Relaxed structures from a DFT study of an ordered monolayer of the alkene C4H8 (Si-H* + R-CH=CH2 → Si-CH2CH2R*, R = ethyl) on Si(111), with one H on each top Si atom

They can include metastable forms, forms that only their symmetry keeps from distorting, and reference structures, such as a clean host or a free molecule. Many lattices were held, and may come from another functional. Learned potentials proposed many of the starting structures, and made any amorphous part.

A slab (8 C, 22 H and 18 Si atoms), relaxed in rev-vdW-DF2 with the first 9 atoms held:
48
Lattice="-5.7655 3.3287 0 -5.7655 -3.3287 0 0 0 36" pbc="T T F"
H -3.844 -2.219 1
H -5.766 1.11 1
H -1.922 1.11 1
Si -3.844 -2.219 2.496
Si -5.766 1.11 2.496
Si -1.922 1.11 2.496
Si -7.687 0 3.28
Si -3.844 0 3.28
Si 0 0 3.28
Si -7.701 -0.002 5.643
Si -3.837 0.005 5.635
Si -5.761 3.319 5.632
Si -5.763 -1.112 6.39
Si -1.918 -1.108 6.432
Si -3.853 2.212 6.466
Si -5.73 -1.081 8.725
Si -9.614 -1.084 8.843
Si -1.887 -1.089 8.791
Si -7.646 -2.183 9.532
Si -3.818 -2.167 9.574
Si -5.772 1.09 9.615
H -7.588 -2.167 11.044
C -6.046 0.715 11.486
C -9.659 1.075 11.484
H -7.134 0.549 11.567
H -4.966 -2.388 11.717
H -5.605 -0.276 11.675
H -9.185 0.118 11.771
H -3.705 -0.155 12.075
H -2.243 -1.077 12.279
C -3.335 -1.146 12.379
H -5.999 2.704 12.353
H -4.488 1.818 12.51
C -5.586 1.701 12.559
C -3.723 -1.412 13.836
H -4.824 -1.486 13.885
H -7.076 1.187 14.029
C -5.982 1.29 13.978
H -9.126 0.914 14.129
H -5.59 0.286 14.192
H -3.308 0.652 14.405
C -3.217 -0.361 14.825
H -0.119 -0.041 14.858
C -5.496 2.274 15.042
H -4.398 2.348 15.048
H -2.161 -0.513 15.072
H -3.783 -0.385 15.77
H -5.813 1.968 16.052

A slab (8 C, 22 H and 18 Si atoms), relaxed in rev-vdW-DF2 with the first 9 atoms held:
48
Lattice="-5.7655 3.3287 0 -5.7655 -3.3287 0 0 0 36" pbc="T T F"
H -3.844 -2.219 1
H -5.766 1.11 1
H -1.922 1.11 1
Si -3.844 -2.219 2.496
Si -5.766 1.11 2.496
Si -1.922 1.11 2.496
Si -7.687 0 3.28
Si -3.844 0 3.28
Si 0 0 3.28
Si -5.762 -3.326 5.636
Si -7.686 -0.007 5.639
Si -3.848 0.005 5.635
Si -9.612 -1.107 6.443
Si -5.76 -1.111 6.442
Si -1.924 -1.109 6.403
Si -7.692 2.196 8.745
Si -9.618 -1.101 8.807
Si -5.751 -1.107 8.806
Si -1.919 1.093 9.53
Si -3.839 -2.215 9.607
Si -5.772 1.115 9.578
H -1.909 1.07 11.043
C -9.393 1.173 11.515
C -5.975 1.187 11.478
H -3.016 -1.254 11.709
H -6.646 0.346 11.731
H -6.573 2.097 11.667
H -8.723 0.327 11.761
H -4.078 2.004 12.104
H -4.153 0.273 12.201
H -5.498 -1.322 12.268
H -5.422 -3.065 12.373
C -4.746 1.178 12.389
C -4.812 -2.156 12.488
C -4.305 -2.04 13.93
H -7.117 0.47 13.905
C -5.078 1.278 13.911
H -7.055 2.237 13.855
H -3.672 -1.139 14.001
H -9.378 0.454 14.135
C -6.561 1.346 14.273
H -4.574 2.156 14.334
H -4.636 0.424 14.438
H -6.172 -1.255 14.751
C -5.399 -1.998 14.997
H -5.905 -2.967 15.1
H -6.69 1.378 15.368
H -4.984 -1.734 15.983

A slab (8 C, 22 H and 18 Si atoms), relaxed in rev-vdW-DF2 with the first 9 atoms held:
48
Lattice="-5.7655 3.3287 0 -5.7655 -3.3287 0 0 0 36" pbc="T T F"
H -3.844 -2.219 1
H -5.766 1.11 1
H -1.922 1.11 1
Si -3.844 -2.219 2.496
Si -5.766 1.11 2.496
Si -1.922 1.11 2.496
Si -7.687 0 3.28
Si -3.844 0 3.28
Si 0 0 3.28
Si -5.763 -3.322 5.634
Si -7.689 -0.008 5.644
Si -3.845 0.004 5.633
Si -5.755 -1.108 6.442
Si -7.686 2.219 6.405
Si -3.856 2.219 6.443
Si -1.923 -1.109 8.75
Si -5.737 -1.097 8.805
Si -3.878 2.229 8.807
Si -7.687 -2.208 9.503
Si -9.573 1.117 9.599
Si -5.811 1.117 9.61
H -7.668 -2.213 11.006
C -9.414 1.031 11.516
C -5.919 1.049 11.535
H -5.66 -3.044 11.62
H -3.93 0.227 11.571
H -8.809 0.131 11.723
H -6.534 0.169 11.797
H -3.047 -1.45 11.881
H -6.474 1.922 11.917
H -5.497 -1.37 12.022
H -3.999 1.916 11.952
C -4.516 0.965 12.14
C -5.025 -2.346 12.186
H -2.374 -0.255 13.524
C -4.372 0.63 13.626
C -5.13 -2.72 13.691
H -8.141 -1.829 13.729
H -4.86 -0.327 13.847
H -5.616 2.955 13.757
H -8.786 0.081 13.976
C -2.896 0.576 14.025
H -5.845 -2.033 14.175
H -4.895 1.373 14.246
C -9.606 0.578 14.512
H -3.489 -1.746 14.773
H -2.763 0.453 15.112
H -9.761 0.03 15.455

A slab (8 C, 24 H and 24 Si atoms), relaxed in rev-vdW-DF2 with the first 12 atoms held:
56
Lattice="7.6873 0 0 3.8437 6.6574 0 0 0 36" pbc="T T F"
H 1.922 1.11 1
H 5.766 1.11 1
H 3.844 4.438 1
H 7.687 4.438 1
Si 1.922 1.11 2.496
Si 5.766 1.11 2.496
Si 3.844 4.438 2.496
Si 7.687 4.438 2.496
Si 0 0 3.28
Si 3.844 0 3.28
Si 1.922 3.329 3.28
Si 5.766 3.329 3.28
Si 3.842 0.01 5.631
Si 7.686 0.007 5.632
Si 1.922 3.32 5.642
Si 5.768 3.32 5.641
Si 5.764 5.549 6.399
Si 9.606 5.548 6.4
Si 3.846 2.221 6.459
Si 7.689 2.219 6.458
Si 5.765 5.566 8.74
Si 9.608 5.563 8.741
Si 3.844 2.209 8.832
Si 7.684 2.21 8.832
Si 3.843 4.463 9.518
Si 7.684 4.463 9.519
Si 1.92 1.088 9.608
Si 5.765 1.084 9.612
H 3.835 4.565 11.024
H 7.677 4.564 11.026
C 1.953 0.935 11.518
C 5.797 0.935 11.522
H 1.249 0.134 11.817
H 5.093 0.135 11.823
H 2.957 0.565 11.799
H 6.802 0.569 11.802
H 2.253 3.062 11.856
H 6.104 3.062 11.855
H 4.438 2.536 12.046
H 8.279 2.534 12.051
C 1.634 2.236 12.259
C 5.48 2.24 12.257
C 1.845 2.164 13.771
C 5.685 2.171 13.771
H 2.885 1.86 13.982
H 6.724 1.863 13.983
H 6.016 4.309 14.032
H 9.855 4.302 14.04
H 1.207 1.365 14.194
H 5.043 1.375 14.191
H 4.334 3.806 14.282
H 8.178 3.791 14.296
C 5.38 3.508 14.447
C 9.227 3.496 14.455
H 5.554 3.468 15.533
H 9.406 3.453 15.54

A slab (8 C, 24 H and 24 Si atoms), relaxed in rev-vdW-DF2 with the first 12 atoms held:
56
Lattice="-3.8437 6.6574 0 -5.7655 -3.3287 0 0 0 36" pbc="T T F"
H -3.844 -2.219 1
H -5.766 1.11 1
H -1.922 1.11 1
H -3.844 4.438 1
Si -3.844 -2.219 2.496
Si -5.766 1.11 2.496
Si -1.922 1.11 2.496
Si -3.844 4.438 2.496
Si -3.844 0 3.28
Si 0 0 3.28
Si -5.766 3.329 3.28
Si -1.922 3.329 3.28
Si -3.836 0.004 5.644
Si -5.757 3.334 5.644
Si -1.93 3.327 5.633
Si -3.85 6.653 5.634
Si -5.765 -1.108 6.405
Si -7.683 2.222 6.407
Si -1.919 -1.107 6.463
Si -3.841 2.221 6.465
Si -5.778 -1.114 8.749
Si -7.697 2.215 8.75
Si -3.827 2.222 8.839
Si -5.751 5.55 8.839
Si -3.861 -2.228 9.531
Si -5.782 1.1 9.531
Si -1.894 1.118 9.623
Si -3.817 4.449 9.618
H -5.866 1.042 11.038
H -7.788 4.375 11.038
C -1.78 1.226 11.532
C -3.701 4.555 11.528
H -0.737 1.013 11.833
H -1.962 2.28 11.81
H -2.656 4.344 11.827
H -3.88 5.61 11.807
H -3.775 0.431 11.879
H -5.697 3.761 11.871
H -2.489 -0.748 12.079
H -4.414 2.581 12.068
C -2.75 0.306 12.28
C -4.673 3.635 12.272
C -2.785 0.535 13.792
C -4.714 3.859 13.784
H -3.036 1.591 13.993
H -6.731 3.075 14.044
H -4.966 4.915 13.985
H -4.8 -0.25 14.07
H -1.774 0.382 14.213
H -3.703 3.703 14.205
H -5.452 1.882 14.332
H -3.519 -1.441 14.351
C -3.789 -0.383 14.489
C -5.722 2.94 14.472
H -3.843 -0.187 15.572
H -5.784 3.132 15.554

A slab (8 C, 24 H and 24 Si atoms), relaxed in rev-vdW-DF2 with the first 12 atoms held:
56
Lattice="-3.8437 6.6574 0 -5.7655 -3.3287 0 0 0 36" pbc="T T F"
H -3.844 -2.219 1
H -5.766 1.11 1
H -1.922 1.11 1
H -3.844 4.438 1
Si -3.844 -2.219 2.496
Si -5.766 1.11 2.496
Si -1.922 1.11 2.496
Si -3.844 4.438 2.496
Si -3.844 0 3.28
Si 0 0 3.28
Si -5.766 3.329 3.28
Si -1.922 3.329 3.28
Si -7.684 0.007 5.64
Si -3.848 0.002 5.636
Si -9.599 3.33 5.644
Si -5.779 3.325 5.637
Si -5.765 -1.105 6.447
Si -1.919 -1.106 6.411
Si -3.845 2.227 6.409
Si -7.687 2.215 6.477
Si -5.766 -1.102 8.815
Si -3.864 2.237 8.752
Si -5.756 5.552 8.758
Si -7.683 2.194 8.859
Si -1.946 1.113 9.531
Si -5.733 1.106 9.625
Si -7.669 4.448 9.556
Si -3.87 4.433 9.607
H -1.987 1.071 11.042
H -3.772 -2.14 11.065
C -5.498 1.163 11.527
C -4.035 4.34 11.515
H -4.403 1.152 11.685
H -5.115 4.219 11.727
H -5.842 2.156 11.872
H -3.554 3.405 11.855
H -3.97 6.461 11.998
H -5.726 -0.917 12.095
H -8.174 2.317 12.125
H -7.226 0.013 12.173
C -3.489 5.519 12.324
C -6.143 0.068 12.379
C -3.703 5.333 13.829
H -3.942 -0.626 13.931
C -5.925 0.291 13.883
H -3.908 1.153 13.892
H -4.787 5.236 14.029
H -3.246 4.375 14.14
H -6.384 1.253 14.177
C -4.45 0.283 14.297
H -5.531 -2.551 14.388
H -6.47 -0.491 14.443
H -7.808 3.27 14.459
C -8.888 3.154 14.651
H -4.345 0.31 15.393
H -9.02 2.994 15.732

A slab (8 C, 26 H and 30 Si atoms), relaxed in rev-vdW-DF2 with the first 15 atoms held:
64
Lattice="-7.6874 6.6574 0 -5.7655 -3.3287 0 0 0 36" pbc="T T F"
H -3.844 -2.219 1
H -9.609 1.11 1
H -5.766 1.11 1
H -1.922 1.11 1
H -7.687 4.438 1
Si -3.844 -2.219 2.496
Si -9.609 1.11 2.496
Si -5.766 1.11 2.496
Si -1.922 1.11 2.496
Si -7.687 4.438 2.496
Si -7.687 0 3.28
Si -3.844 0 3.28
Si 0 0 3.28
Si -9.609 3.329 3.28
Si -5.766 3.329 3.28
Si -7.682 0.001 5.632
Si -3.843 -0.006 5.636
Si -0.002 0.002 5.639
Si -9.608 3.322 5.643
Si -5.775 3.334 5.633
Si -5.764 -1.109 6.44
Si -11.537 2.221 6.439
Si -7.683 2.212 6.442
Si -3.847 2.225 6.393
Si -9.606 5.543 6.435
Si -3.865 2.225 8.732
Si -5.771 -1.095 8.804
Si -11.558 2.214 8.802
Si -7.673 2.212 8.805
Si -9.603 5.541 8.795
Si -9.619 1.107 9.536
Si -1.95 1.123 9.515
Si -3.845 -2.216 9.559
Si -5.74 1.116 9.604
Si -7.698 4.419 9.611
H -9.644 1.074 11.048
H -2.027 1.157 11.017
H -3.821 -2.203 11.072
C -5.498 1.169 11.5
C -7.692 4.316 11.521
H -4.479 0.776 11.692
H -5.462 2.237 11.781
H -8.331 3.458 11.811
H -6.663 4.049 11.827
H -7.548 6.448 11.916
H -1.504 -0.849 11.987
H -6.481 -0.664 12.088
H -7.541 0.746 12.125
C -8.144 5.58 12.256
C -6.513 0.406 12.358
C -8.039 5.473 13.779
C -6.269 0.548 13.867
H -5.782 2.685 13.959
H -5.239 0.216 14.099
H -8.678 4.643 14.13
H -7.003 5.204 14.056
H -5.848 -2.389 14.172
H -1.779 0.411 14.202
H -7.508 2.313 14.166
H -6.944 -0.146 14.399
C -6.489 1.963 14.399
C -0.751 0.117 14.473
H -6.362 2.004 15.492
H -0.703 0.03 15.569

A slab (8 C, 26 H and 30 Si atoms), relaxed in rev-vdW-DF2 with the first 15 atoms held:
64
Lattice="-7.6874 6.6574 0 -5.7655 -3.3287 0 0 0 36" pbc="T T F"
H -3.844 -2.219 1
H -9.609 1.11 1
H -5.766 1.11 1
H -1.922 1.11 1
H -7.687 4.438 1
Si -3.844 -2.219 2.496
Si -9.609 1.11 2.496
Si -5.766 1.11 2.496
Si -1.922 1.11 2.496
Si -7.687 4.438 2.496
Si -7.687 0 3.28
Si -3.844 0 3.28
Si 0 0 3.28
Si -9.609 3.329 3.28
Si -5.766 3.329 3.28
Si -5.762 -3.326 5.639
Si -7.687 0.007 5.633
Si -3.846 -0.004 5.634
Si -9.614 3.319 5.647
Si -5.773 3.338 5.638
Si -5.771 -1.104 6.432
Si -7.682 2.219 6.446
Si -3.846 2.223 6.399
Si -9.604 5.546 6.415
Si -11.54 2.219 6.468
Si -3.857 2.223 8.741
Si -5.774 -1.086 8.793
Si -11.551 2.213 8.848
Si -7.665 2.224 8.811
Si -9.588 5.542 8.764
Si -3.839 -2.192 9.536
Si -9.598 1.102 9.545
Si -1.941 1.108 9.511
Si -5.736 1.12 9.611
Si -7.709 4.426 9.644
H -3.817 -2.113 11.042
H -2.002 1.085 11.018
H -9.594 1.048 11.055
C -5.5 1.152 11.513
C -7.945 4.262 11.544
H -8.991 3.912 11.648
H -4.489 0.736 11.702
H -5.448 2.216 11.812
H -7.318 3.424 11.9
H -8.044 6.421 11.917
H -6.544 -0.67 12.022
H -11.369 2.388 11.97
H -7.551 0.774 12.14
C -6.535 0.385 12.346
C -7.709 5.499 12.431
C -12.017 2.331 12.863
H -4.39 -2.176 13.215
H -8.339 5.421 13.339
H -5.936 4.749 13.405
C -11.792 3.557 13.746
C -6.276 0.433 13.859
H -10.735 3.654 14.043
H -5.263 0.038 14.066
H -5.666 2.526 14.068
H -7.415 2.253 14.257
H -6.983 -0.256 14.356
C -6.418 1.828 14.47
H -12.399 3.502 14.666
H -6.291 1.803 15.562

A slab (8 C, 26 H and 30 Si atoms), relaxed in rev-vdW-DF2 with the first 15 atoms held:
64
Lattice="-7.6874 6.6574 0 -5.7655 -3.3287 0 0 0 36" pbc="T T F"
H -3.844 -2.219 1
H -9.609 1.11 1
H -5.766 1.11 1
H -1.922 1.11 1
H -7.687 4.438 1
Si -3.844 -2.219 2.496
Si -9.609 1.11 2.496
Si -5.766 1.11 2.496
Si -1.922 1.11 2.496
Si -7.687 4.438 2.496
Si -7.687 0 3.28
Si -3.844 0 3.28
Si 0 0 3.28
Si -9.609 3.329 3.28
Si -5.766 3.329 3.28
Si -7.694 -0.009 5.635
Si -3.839 -0.003 5.639
Si -0.011 -0.005 5.645
Si -9.613 3.338 5.633
Si -5.761 3.329 5.633
Si -5.762 -1.107 6.42
Si -11.529 2.223 6.42
Si -7.689 2.219 6.395
Si -3.849 2.211 6.445
Si -1.929 -1.114 6.472
Si -7.668 2.21 8.735
Si -5.74 -1.095 8.77
Si -11.516 2.242 8.772
Si -3.855 2.206 8.812
Si -9.618 5.538 8.855
Si -9.591 1.116 9.518
Si -1.894 1.13 9.549
Si -7.654 4.423 9.528
Si -3.865 -2.225 9.641
Si -5.788 1.108 9.605
H -9.562 1.135 11.027
H -7.586 4.377 11.034
H -1.848 1.18 11.056
C -4.14 -2.365 11.536
C -5.975 1.168 11.518
H -12.645 3.551 11.623
H -6.75 1.927 11.741
H -4.566 -1.413 11.902
H -6.397 0.2 11.851
H -4.295 2.468 11.941
H -9.989 3.154 11.896
H -9.42 5.622 12.014
H -3.911 0.757 12.073
C -4.697 1.501 12.294
C -10.638 3.878 12.422
C -9.794 5.063 12.892
H -7.947 3.955 13.246
H -11.017 3.342 13.313
H -2.758 -0.892 13.444
C -4.9 1.582 13.808
C -8.621 4.648 13.778
H -5.727 2.283 14.025
H -8.023 5.519 14.092
H -9.079 -0.298 14.179
H -5.226 0.596 14.189
H -2.798 1.339 14.353
C -3.633 2.036 14.535
H -8.974 4.135 14.687
H -3.786 2.1 15.623
